Relaxed structures: Fddd Sc2S3(001) on R-3m Sb2Te3(0001)

3 cells of Sc2S3(001) on 7 of Sb2Te3(0001), with [100] along [10-10]; the film is strained by +0.4% and −3.8% in the plane and +0.7% along its normal. The learned potential PET-MAD placed the film on the substrate, for up to three pairs of terminations. DFT then relaxed up to 6 Å on each side of the interface, with the rest of the substrate held and the rest of the film rigid, and the same atoms of each slab alone.

The interface (72 S, 42 Sb, 48 Sc and 63 Te atoms), relaxed in r2SCAN+rVV10:
225
Lattice="0 7.4168 0 -14.9872 -3.7084 0 0 0 64" pbc="T T F"
Te -12.841 0 6.501
Te -8.559 0 6.501
Te -4.277 0 6.501
Te -14.982 3.709 6.501
Te -10.7 3.709 6.501
Te -6.418 3.709 6.501
Te -2.136 3.709 6.501
Sb -12.842 -2.469 8.192
Sb -14.983 1.239 8.192
Sb -10.701 1.239 8.192
Sb -6.419 1.239 8.192
Sb -2.137 1.239 8.192
Sb -8.56 4.948 8.192
Sb -4.278 4.948 8.192
Te -14.985 -1.234 10.164
Te -10.703 -1.234 10.164
Te -6.421 -1.234 10.164
Te -12.844 2.474 10.164
Te -8.562 2.474 10.164
Te -4.28 2.474 10.164
Te -2.139 6.183 10.164
Sb -12.846 0 12.132
Sb -8.564 0 12.132
Sb -4.282 0 12.132
Sb 0 0 12.132
Sb -10.705 3.708 12.132
Sb -6.423 3.708 12.132
Sb -2.141 3.708 12.132
Te -12.846 -2.472 13.833
Te -10.705 1.236 13.833
Te -6.423 1.236 13.833
Te -2.141 1.236 13.833
Te -8.564 4.944 13.833
Te -4.282 4.944 13.833
Te 0 4.944 13.833
Te -10.705 -1.236 16.862
Te -6.423 -1.236 16.862
Te -12.846 2.472 16.862
Te -8.564 2.472 16.862
Te -4.282 2.472 16.862
Te 0 2.472 16.862
Te -2.141 6.181 16.862
Sb -12.846 0 18.563
Sb -8.564 0 18.563
Sb -4.282 0 18.563
Sb 0 0 18.563
Sb -10.705 3.708 18.563
Sb -6.423 3.708 18.563
Sb -2.141 3.708 18.563
Te -12.846 -2.472 20.537
Te -10.705 1.236 20.537
Te -6.423 1.236 20.537
Te -2.141 1.236 20.537
Te -8.564 4.944 20.537
Te -4.282 4.944 20.537
Te 0 4.944 20.537
Sb -10.705 -1.236 22.511
Sb -6.423 -1.236 22.511
Sb -12.846 2.472 22.511
Sb -8.564 2.472 22.511
Sb -4.282 2.472 22.511
Sb 0 2.472 22.511
Sb -2.141 6.181 22.511
Te -12.846 0 24.212
Te -8.564 0 24.212
Te -4.282 0 24.212
Te 0 0 24.212
Te -10.705 3.708 24.212
Te -6.423 3.708 24.212
Te -2.141 3.708 24.212
Te -12.846 -2.472 27.241
Te -10.705 1.236 27.241
Te -6.423 1.236 27.241
Te -2.141 1.236 27.241
Te -8.564 4.944 27.241
Te -4.282 4.944 27.241
Te 0 4.944 27.241
Sb -10.705 -1.236 28.942
Sb -6.423 -1.236 28.942
Sb -12.846 2.472 28.942
Sb -8.564 2.472 28.942
Sb -4.282 2.472 28.942
Sb 0 2.472 28.942
Sb -2.141 6.181 28.942
Te -6.431 3.692 30.839
Te -2.135 3.692 30.841
Te -12.857 -0.01 30.905
Te -4.28 0.024 30.939
Te -10.697 3.696 30.902
Te -8.581 0.006 31.009
Te -14.972 3.711 30.998
Sb -4.282 4.932 32.792
Sb -12.901 -2.518 32.939
Sb -10.656 1.187 32.948
Sb -8.568 4.957 32.86
Sb 0 4.955 32.873
Sb -6.439 1.215 32.975
Sb -2.125 1.216 32.971
Te -6.362 -1.263 34.51
Te -2.213 6.156 34.517
Te -10.549 -1.237 34.627
Te -13.01 2.477 34.635
Te -4.276 2.493 34.645
Te -14.924 -1.281 34.666
Te -8.624 2.417 34.669
Sc -14.22 -3.182 37.344
Sc -9.255 0.537 37.344
S -6.787 0.488 37.293
S -1.699 0.522 37.293
S -11.724 0.574 37.292
S -11.748 4.242 37.291
S -6.701 4.202 37.272
S -1.785 4.163 37.271
Sc -4.242 4.13 37.391
Sc -6.746 -1.358 39.045
Sc -11.745 -1.312 39.016
S -9.237 -1.268 39.046
Sc -6.746 2.347 39.03
S -4.252 5.984 39.045
Sc -1.739 6.055 38.997
S -14.245 -1.401 39.066
S -9.246 2.311 39.069
Sc -1.74 2.346 39.081
S -14.218 2.438 39.051
Sc -11.729 2.393 39.071
S -4.233 2.385 39.107
S -1.763 0.445 40.862
S -11.755 0.477 40.874
S -6.723 0.548 40.871
S -6.762 4.165 40.864
S -11.717 4.287 40.866
S -1.724 4.266 40.866
Sc -14.233 -3.2 40.978
Sc -9.239 0.507 40.977
Sc -4.243 4.221 40.985
Sc -11.737 -1.343 42.725
Sc -6.741 2.366 42.725
Sc -1.745 6.074 42.725
S -14.256 -1.404 42.806
S -9.22 -1.286 42.809
S -9.261 2.305 42.806
S -14.215 2.423 42.809
S -4.224 2.423 42.809
S -4.265 6.013 42.806
Sc -14.235 0.51 44.548
Sc -4.244 0.51 44.548
Sc -9.239 4.218 44.548
S -11.738 0.434 44.604
S -1.747 0.434 44.604
S -6.74 0.589 44.604
S -6.742 4.143 44.604
S -11.736 4.297 44.604
S -1.744 4.297 44.604
Sc -14.234 -3.198 44.66
Sc -9.238 0.51 44.66
Sc -4.242 4.218 44.66
S -9.22 -1.405 46.401
S -14.256 -1.283 46.4
S -14.216 2.303 46.401
S -4.224 2.303 46.401
S -9.261 2.425 46.4
S -4.265 6.133 46.4
Sc -11.739 -1.342 46.481
Sc -6.743 2.366 46.481
Sc -1.747 6.075 46.481
Sc -14.237 0.511 48.276
Sc -4.246 0.511 48.276
Sc -9.241 4.22 48.276
S -11.72 0.449 48.358
S -1.728 0.449 48.358
S -6.761 0.573 48.358
S -6.724 4.158 48.358
S -11.757 4.282 48.358
S -1.765 4.282 48.358
Sc -6.74 -1.344 50.097
Sc -11.736 2.365 50.097
Sc -1.744 2.365 50.097
S -9.239 -1.42 50.153
S -14.235 -1.266 50.156
Sc -11.738 -1.343 50.21
S -14.235 2.288 50.153
S -4.243 2.288 50.153
S -9.239 2.442 50.156
Sc -6.742 2.365 50.21
Sc -1.746 6.074 50.21
S -4.243 6.151 50.156
Sc -14.236 0.511 52.032
S -6.764 0.451 51.95
Sc -4.244 0.511 52.032
S -11.717 0.569 51.951
S -1.726 0.569 51.951
S -11.76 4.16 51.95
Sc -9.24 4.22 52.032
S -1.768 4.16 51.95
S -6.722 4.277 51.951
Sc -6.743 -1.343 53.761
Sc -11.739 2.366 53.761
Sc -1.748 2.366 53.761
S -9.259 -1.393 53.896
S -14.218 -1.294 53.9
S -14.255 2.315 53.896
S -4.263 2.315 53.896
S -9.222 2.414 53.9
S -4.227 6.123 53.9
S -11.73 0.545 55.639
S -6.754 0.482 55.636
S -1.739 0.545 55.639
S -11.75 4.19 55.636
S -1.758 4.19 55.636
S -6.735 4.254 55.639
Sc -14.238 -3.195 55.734
Sc -9.242 0.514 55.734
Sc -4.246 4.222 55.734
Sc -14.238 0.513 55.773
Sc -4.246 0.513 55.773
Sc -9.242 4.221 55.773
Sc -6.743 -1.34 57.275
Sc -11.739 2.368 57.275
Sc -1.747 2.368 57.275
S -14.322 -1.357 57.526
S -9.155 -1.329 57.523
S -14.15 2.38 57.523
S -9.326 2.351 57.526
S -4.159 2.38 57.523
S -4.33 6.059 57.526

The strained slab of Fddd Sc2S3(001) alone (72 S and 48 Sc atoms), relaxed in r2SCAN+rVV10:
120
Lattice="0 7.4168 0 -14.9872 -3.7084 0 0 0 33.6" pbc="T T F"
S -11.651 0.525 6.657
S -6.825 0.494 6.654
S -1.659 0.523 6.656
S -11.82 4.202 6.656
S -6.655 4.233 6.657
S -1.83 4.201 6.654
Sc -14.233 -3.198 6.903
Sc -9.238 0.512 6.903
Sc -4.242 4.22 6.903
Sc -11.736 -1.343 8.408
Sc -6.74 -1.343 8.441
Sc -11.736 2.364 8.444
Sc -6.741 2.366 8.409
Sc -1.745 2.363 8.441
Sc -1.745 6.071 8.408
S -14.245 -1.375 8.541
S -9.229 -1.31 8.54
S -9.249 2.334 8.542
S -14.225 2.397 8.541
S -4.233 2.397 8.541
S -4.253 6.042 8.542
S -11.753 0.459 10.28
S -1.761 0.459 10.281
S -6.722 0.56 10.278
S -6.757 4.167 10.28
S -11.717 4.269 10.278
S -1.726 4.268 10.277
Sc -14.233 -3.198 10.417
Sc -9.237 0.51 10.417
Sc -4.241 4.218 10.417
Sc -11.736 -1.343 12.146
Sc -6.74 2.365 12.146
Sc -1.744 6.074 12.146
S -14.255 -1.404 12.226
S -9.218 -1.286 12.229
S -9.259 2.304 12.226
S -14.214 2.422 12.229
S -4.222 2.422 12.229
S -4.263 6.013 12.226
S -11.737 0.434 14.024
S -1.745 0.434 14.024
Sc -14.234 0.509 13.969
Sc -4.242 0.509 13.969
S -6.739 0.588 14.024
S -6.741 4.142 14.024
Sc -9.238 4.218 13.969
S -11.735 4.297 14.024
S -1.743 4.297 14.024
Sc -14.232 -3.199 14.08
Sc -9.237 0.51 14.08
Sc -4.241 4.218 14.08
S -9.219 -1.405 15.821
S -14.255 -1.284 15.82
S -14.215 2.303 15.821
S -4.223 2.303 15.821
S -9.259 2.425 15.82
S -4.264 6.133 15.82
Sc -11.737 -1.342 15.901
Sc -6.742 2.366 15.901
Sc -1.746 6.074 15.901
Sc -14.236 0.511 17.696
Sc -4.244 0.511 17.696
Sc -9.24 4.219 17.696
S -11.719 0.449 17.778
S -1.727 0.449 17.778
S -6.76 0.573 17.778
S -6.723 4.157 17.778
S -11.755 4.281 17.778
S -1.764 4.281 17.778
Sc -6.739 -1.344 19.517
Sc -11.734 2.364 19.517
Sc -1.743 2.364 19.517
S -9.238 -1.42 19.573
S -14.233 -1.267 19.576
Sc -11.736 -1.344 19.631
S -14.234 2.288 19.573
S -4.242 2.288 19.573
S -9.238 2.442 19.576
Sc -6.74 2.365 19.631
Sc -1.745 6.073 19.631
S -4.242 6.15 19.576
S -6.763 0.451 21.37
S -11.716 0.568 21.371
S -1.725 0.568 21.371
S -11.758 4.159 21.37
S -1.767 4.159 21.37
S -6.72 4.277 21.371
Sc -14.235 0.511 21.452
Sc -4.243 0.511 21.452
Sc -9.239 4.219 21.452
Sc -6.742 -1.343 23.181
Sc -11.738 2.365 23.181
Sc -1.746 2.365 23.181
S -9.258 -1.394 23.316
S -14.217 -1.295 23.32
S -14.254 2.315 23.316
S -4.262 2.315 23.316
S -9.221 2.414 23.32
S -4.225 6.122 23.32
S -11.729 0.545 25.059
S -6.753 0.481 25.056
S -1.738 0.545 25.059
S -11.748 4.19 25.056
S -1.757 4.19 25.056
S -6.733 4.253 25.059
Sc -14.236 -3.195 25.154
Sc -14.236 0.512 25.193
Sc -9.241 0.513 25.154
Sc -4.245 0.512 25.193
Sc -9.24 4.221 25.193
Sc -4.245 4.222 25.154
Sc -6.742 -1.341 26.695
Sc -11.737 2.368 26.695
Sc -1.746 2.368 26.695
S -14.32 -1.358 26.946
S -9.153 -1.329 26.943
S -14.149 2.379 26.943
S -9.325 2.351 26.946
S -4.157 2.379 26.943
S -4.329 6.059 26.946
